Relaxed structures: P63/mmc Ti(10-11) on Pm-3m ErMg(110)

5 cells of Ti(10-11) on 4 of ErMg(110), with [1-543] along [1-12]; the film is strained by +2.4% and +0.3% in the plane and −1.6% along its normal. The learned potential PET-MAD placed the film on the substrate, for up to three pairs of terminations. DFT then relaxed up to 6 Å on each side of the interface, with the rest of the substrate held and the rest of the film rigid, and the same atoms of each slab alone.

The interface (Er20Mg20Ti60), relaxed in r2SCAN+rVV10:
100
Lattice="7.497 5.3012 0 -7.497 5.3012 0 0 0 38.4" pbc="T T F"
Mg -1.876 2.641 6.981
Mg 1.873 2.641 6.981
Mg -1.876 7.942 6.981
Mg 1.873 7.942 6.981
Er -3.749 5.29 7.135
Er -0.001 5.29 7.135
Er 3.748 5.29 7.135
Er -0.001 10.592 7.135
Er -0.005 2.649 9.67
Er 3.744 2.649 9.67
Er -0.005 7.95 9.67
Er 3.744 7.95 9.67
Mg -5.622 5.301 9.754
Mg -1.874 5.301 9.754
Mg 1.875 5.301 9.754
Mg 5.623 5.301 9.754
Er 0 0 12.404
Mg -1.874 2.651 12.404
Mg 1.874 2.651 12.404
Er -3.749 5.301 12.404
Er 0 5.301 12.404
Er 3.749 5.301 12.404
Mg -1.874 7.952 12.404
Mg 1.874 7.952 12.404
Er -3.69 2.637 15.02
Er 0.012 2.631 15.037
Er 3.697 2.635 15.029
Mg -5.621 5.249 15.014
Mg -1.868 5.293 15.01
Mg 1.867 5.306 15.01
Mg 5.617 5.262 15.012
Er -0.02 7.942 15.053
Er -3.742 5.256 17.644
Er 3.732 5.301 17.643
Er 0 5.367 17.66
Mg 2.037 7.981 17.694
Er -0.006 10.477 17.66
Mg -1.695 2.672 17.819
Mg 1.771 2.671 17.823
Mg -2.129 7.979 17.769
Ti 0.1 1.432 20.174
Ti 1.585 6.644 20.223
Ti -4.329 6.724 20.194
Ti -1.344 6.657 20.235
Ti 4.548 6.709 20.211
Ti -5.869 4.295 20.457
Ti -2.855 4.274 20.508
Ti 0.12 4.252 20.53
Ti 3.084 4.267 20.515
Ti -1.412 9.591 20.478
Ti -1.406 2.559 22.333
Ti 1.623 2.562 22.333
Ti -2.856 7.871 22.329
Ti 0.12 7.885 22.318
Ti 3.084 7.878 22.323
Ti 0.114 0.141 22.706
Ti -4.377 5.447 22.707
Ti -1.377 5.445 22.722
Ti 1.609 5.447 22.718
Ti 4.601 5.448 22.711
Ti -2.89 3.809 24.521
Ti 0.112 3.805 24.524
Ti 3.115 3.808 24.521
Ti -1.386 9.119 24.525
Ti 1.613 9.121 24.527
Ti -1.387 1.387 24.932
Ti 1.612 1.387 24.932
Ti -2.887 6.688 24.932
Ti 0.112 6.688 24.932
Ti 3.111 6.688 24.932
Ti -4.39 5.025 26.705
Ti -1.391 5.025 26.705
Ti 1.608 5.025 26.705
Ti 4.607 5.025 26.705
Ti 0.109 10.327 26.705
Ti -2.881 2.605 27.124
Ti 0.118 2.605 27.124
Ti 3.117 2.605 27.124
Ti -1.381 7.907 27.124
Ti 1.618 7.907 27.124
Ti -5.887 6.24 28.874
Ti -2.888 6.24 28.874
Ti 0.111 6.24 28.874
Ti 3.109 6.24 28.874
Ti 6.108 6.24 28.874
Ti -4.367 3.856 29.345
Ti -1.368 3.856 29.345
Ti 1.631 3.856 29.345
Ti 4.629 3.856 29.345
Ti 0.131 9.157 29.345
Ti -2.884 2.078 30.92
Ti 0.115 2.078 30.92
Ti -4.383 7.379 30.92
Ti -1.384 7.379 30.92
Ti 1.614 7.379 30.92
Ti -5.867 4.973 31.348
Ti -2.869 4.973 31.348
Ti 0.13 4.973 31.348
Ti 3.129 4.973 31.348
Ti 6.128 4.973 31.348

The strained slab of P63/mmc Ti(10-11) alone (Ti60), relaxed in r2SCAN+rVV10:
60
Lattice="7.497 5.3012 0 -7.497 5.3012 0 0 0 25.6" pbc="T T F"
Ti 0.125 1.338 7.189
Ti -4.373 6.639 7.189
Ti -1.375 6.639 7.189
Ti 1.624 6.639 7.189
Ti 4.623 6.639 7.189
Ti -5.865 4.3 7.648
Ti -2.867 4.3 7.648
Ti 0.132 4.3 7.648
Ti 3.131 4.3 7.648
Ti -1.367 9.601 7.648
Ti -1.373 2.509 9.274
Ti 1.626 2.509 9.274
Ti -2.872 7.811 9.274
Ti 0.127 7.811 9.274
Ti 3.126 7.811 9.274
Ti 0.135 0.129 9.725
Ti -4.364 5.43 9.725
Ti -1.365 5.43 9.725
Ti 1.634 5.43 9.725
Ti 4.633 5.43 9.725
Ti -2.867 3.779 11.491
Ti 0.131 3.779 11.491
Ti 3.13 3.779 11.491
Ti -1.368 9.081 11.491
Ti 1.631 9.081 11.491
Ti -1.363 1.371 11.913
Ti 1.635 1.371 11.913
Ti -2.863 6.672 11.913
Ti 0.136 6.672 11.913
Ti 3.135 6.672 11.913
Ti -4.366 5.009 13.685
Ti -1.367 5.009 13.685
Ti 1.632 5.009 13.685
Ti 4.631 5.009 13.685
Ti 0.132 10.31 13.685
Ti -2.857 2.589 14.104
Ti 0.142 2.589 14.104
Ti 3.141 2.589 14.104
Ti -1.357 7.89 14.104
Ti 1.641 7.89 14.104
Ti -5.863 6.224 15.854
Ti -2.864 6.224 15.854
Ti 0.134 6.224 15.854
Ti 3.133 6.224 15.854
Ti 6.132 6.224 15.854
Ti -4.343 3.84 16.325
Ti -1.345 3.84 16.325
Ti 1.654 3.84 16.325
Ti 4.653 3.84 16.325
Ti 0.155 9.141 16.325
Ti -2.86 2.062 17.9
Ti 0.139 2.062 17.9
Ti -4.36 7.363 17.9
Ti -1.361 7.363 17.9
Ti 1.638 7.363 17.9
Ti -5.843 4.957 18.329
Ti -2.845 4.957 18.329
Ti 0.154 4.957 18.329
Ti 3.153 4.957 18.329
Ti 6.152 4.957 18.329
